Relaxed structures: Fm-3m NaF(100) on R-3m KPrO2(10-14)

5 cells of NaF(100) on 2 of KPrO2(10-14), with [031] along [1-210]; the film is strained by +4.3% and +1.5% in the plane and −0.8% along its normal. The learned potential PET-MAD placed the film on the substrate, for up to three pairs of terminations. DFT then relaxed up to 6 Å on each side of the interface, with the rest of the substrate held and the rest of the film rigid, and the same atoms of each slab alone.

The interface (40 F, 14 K, 40 Na, 28 O and 14 Pr atoms), relaxed in r2SCAN+rVV10:
136
Lattice="7.2941 0 0 0 7.5 0 0 0 48" pbc="T T F"
K 0.005 4.317 6.704
K 3.652 4.317 6.704
O 1.821 6.493 6.816
O 5.468 6.493 6.816
Pr 3.644 0.465 6.882
Pr 7.291 0.465 6.882
O 1.822 2.133 7.07
O 5.469 2.133 7.07
O 0.001 0.746 9.232
O 3.648 0.746 9.232
Pr 1.82 2.377 9.44
Pr 5.467 2.377 9.44
K 1.826 6.088 9.495
K 5.473 6.088 9.495
O 0 3.954 9.682
O 3.647 3.954 9.682
O 1.823 2.56 11.934
O 5.471 2.56 11.934
K 0 0.406 12.123
K 3.647 0.406 12.123
Pr 0 4.156 12.123
Pr 3.647 4.156 12.123
O 1.823 5.753 12.313
O 5.471 5.753 12.313
O 0 4.333 14.548
O 3.647 4.333 14.548
K 1.823 2.18 14.737
K 5.471 2.18 14.737
Pr 1.823 5.93 14.737
Pr 5.471 5.93 14.737
O 0 0.026 14.926
O 3.647 0.026 14.926
O 1.823 6.107 17.162
O 5.471 6.107 17.162
Pr 0 0.203 17.351
Pr 3.647 0.203 17.351
K 0 3.953 17.351
K 3.647 3.953 17.351
O 1.823 1.8 17.54
O 5.471 1.8 17.54
O 0.002 0.389 19.794
O 3.647 0.386 19.796
Pr 1.828 1.966 19.999
Pr 5.468 1.973 19.998
K 1.81 5.742 19.969
K 5.481 5.741 19.971
O 0.016 3.576 20.197
O 3.639 3.619 20.194
O 1.878 2.175 22.417
O 5.464 2.178 22.358
Pr 3.643 3.886 22.534
K 3.582 0.093 22.642
Pr 0.01 3.746 22.55
K 7.258 7.399 22.65
O 1.767 5.331 22.708
O 5.492 5.274 22.704
Na 1.316 5.545 25.139
F 0.372 3.267 25.178
F 1.966 0.205 25.343
Na 2.575 2.356 25.309
F 3.426 4.567 25.269
Na 6.966 1.051 25.448
F 4.767 1.667 25.433
Na 5.584 4.107 25.378
F 6.408 6.349 25.46
Na 4.206 6.911 25.453
Na 1.932 0.203 27.625
F 2.617 2.467 27.618
Na 0.472 3.27 27.612
F 5.585 3.996 27.634
Na 3.382 4.686 27.617
F 1.238 5.461 27.602
F 7.048 1.034 27.666
Na 4.818 1.735 27.654
Na 6.364 6.246 27.671
F 4.128 6.932 27.664
F 1.935 0.223 29.909
Na 7.043 0.994 29.92
F 4.843 1.73 29.915
Na 2.651 2.474 29.908
F 0.474 3.243 29.911
Na 5.582 3.981 29.913
F 3.395 4.714 29.909
Na 1.219 5.476 29.91
F 6.326 6.235 29.922
Na 4.125 6.967 29.918
Na 1.936 0.231 32.185
F 7.042 0.981 32.185
Na 4.854 1.731 32.185
F 2.665 2.481 32.185
Na 0.477 3.231 32.185
F 5.583 3.981 32.185
Na 3.395 4.731 32.185
F 1.207 5.481 32.185
Na 6.313 6.231 32.185
F 4.124 6.981 32.185
F 1.936 0.231 34.439
Na 7.042 0.981 34.439
F 4.854 1.731 34.439
Na 2.665 2.481 34.439
F 0.477 3.231 34.439
Na 5.583 3.981 34.439
F 3.395 4.731 34.439
Na 1.207 5.481 34.439
F 6.313 6.231 34.439
Na 4.124 6.981 34.439
Na 1.936 0.231 36.694
F 7.042 0.981 36.694
Na 4.854 1.731 36.694
F 2.665 2.481 36.694
Na 0.477 3.231 36.694
F 5.583 3.981 36.694
Na 3.395 4.731 36.694
F 1.207 5.481 36.694
Na 6.313 6.231 36.694
F 4.124 6.981 36.694
F 1.942 0.234 38.962
Na 7.048 0.986 38.965
F 4.859 1.734 38.962
Na 2.672 2.486 38.965
F 0.483 3.234 38.962
Na 5.59 3.986 38.965
F 3.401 4.734 38.962
Na 1.213 5.486 38.965
F 6.318 6.234 38.962
Na 4.131 6.986 38.965
Na 1.937 0.23 41.22
Na 4.854 1.73 41.22
Na 0.478 3.23 41.22
Na 3.395 4.73 41.22
Na 6.313 6.23 41.22
F 7.043 0.981 41.251
F 2.666 2.481 41.251
F 5.584 3.981 41.251
F 1.207 5.481 41.251
F 4.125 6.981 41.251

The strained slab of Fm-3m NaF(100) alone (40 F and 40 Na atoms), relaxed in r2SCAN+rVV10:
80
Lattice="7.2941 0 0 0 7.5 0 0 0 30.24" pbc="T T F"
F 1.941 0.242 7.175
Na 7.045 0.993 7.204
F 4.857 1.741 7.172
Na 2.668 2.484 7.206
F 0.48 3.241 7.174
Na 5.585 3.993 7.205
F 3.398 4.74 7.175
Na 1.211 5.491 7.212
F 6.317 6.24 7.176
Na 4.129 6.989 7.205
Na 1.938 0.24 9.462
F 7.045 0.991 9.464
Na 4.857 1.74 9.462
F 2.669 2.492 9.465
Na 0.481 3.242 9.46
F 5.587 3.991 9.465
Na 3.397 4.738 9.461
F 1.21 5.492 9.467
Na 6.316 6.241 9.462
F 4.127 6.993 9.465
F 1.94 0.242 11.733
Na 7.045 0.99 11.734
F 4.858 1.742 11.734
Na 2.669 2.488 11.734
F 0.482 3.241 11.732
Na 5.586 3.989 11.734
F 3.398 4.742 11.732
Na 1.21 5.49 11.735
F 6.316 6.241 11.734
Na 4.127 6.988 11.734
Na 1.94 0.241 14.002
F 7.046 0.991 14.002
Na 4.858 1.741 14.002
F 2.669 2.491 14.002
Na 0.481 3.241 14.002
F 5.587 3.991 14.002
Na 3.399 4.741 14.002
F 1.21 5.491 14.002
Na 6.316 6.241 14.002
F 4.128 6.991 14.002
F 1.94 0.241 16.257
Na 7.046 0.991 16.257
F 4.858 1.741 16.257
Na 2.669 2.491 16.257
F 0.481 3.241 16.257
Na 5.587 3.991 16.257
F 3.399 4.741 16.257
Na 1.21 5.491 16.257
F 6.316 6.241 16.257
Na 4.128 6.991 16.257
Na 1.94 0.241 18.511
F 7.046 0.991 18.511
Na 4.858 1.741 18.511
F 2.669 2.491 18.511
Na 0.481 3.241 18.511
F 5.587 3.991 18.511
Na 3.399 4.741 18.511
F 1.21 5.491 18.511
Na 6.316 6.241 18.511
F 4.128 6.991 18.511
F 1.946 0.244 20.779
Na 7.052 0.996 20.782
F 4.863 1.744 20.779
Na 2.676 2.496 20.782
F 0.487 3.244 20.779
Na 5.593 3.996 20.782
F 3.404 4.744 20.779
Na 1.217 5.496 20.782
F 6.322 6.244 20.779
Na 4.135 6.996 20.782
Na 1.94 0.24 23.037
Na 4.858 1.74 23.037
Na 0.482 3.24 23.037
Na 3.399 4.74 23.037
Na 6.317 6.24 23.037
F 7.046 0.991 23.068
F 2.67 2.491 23.068
F 5.588 3.991 23.068
F 1.211 5.491 23.068
F 4.129 6.991 23.068
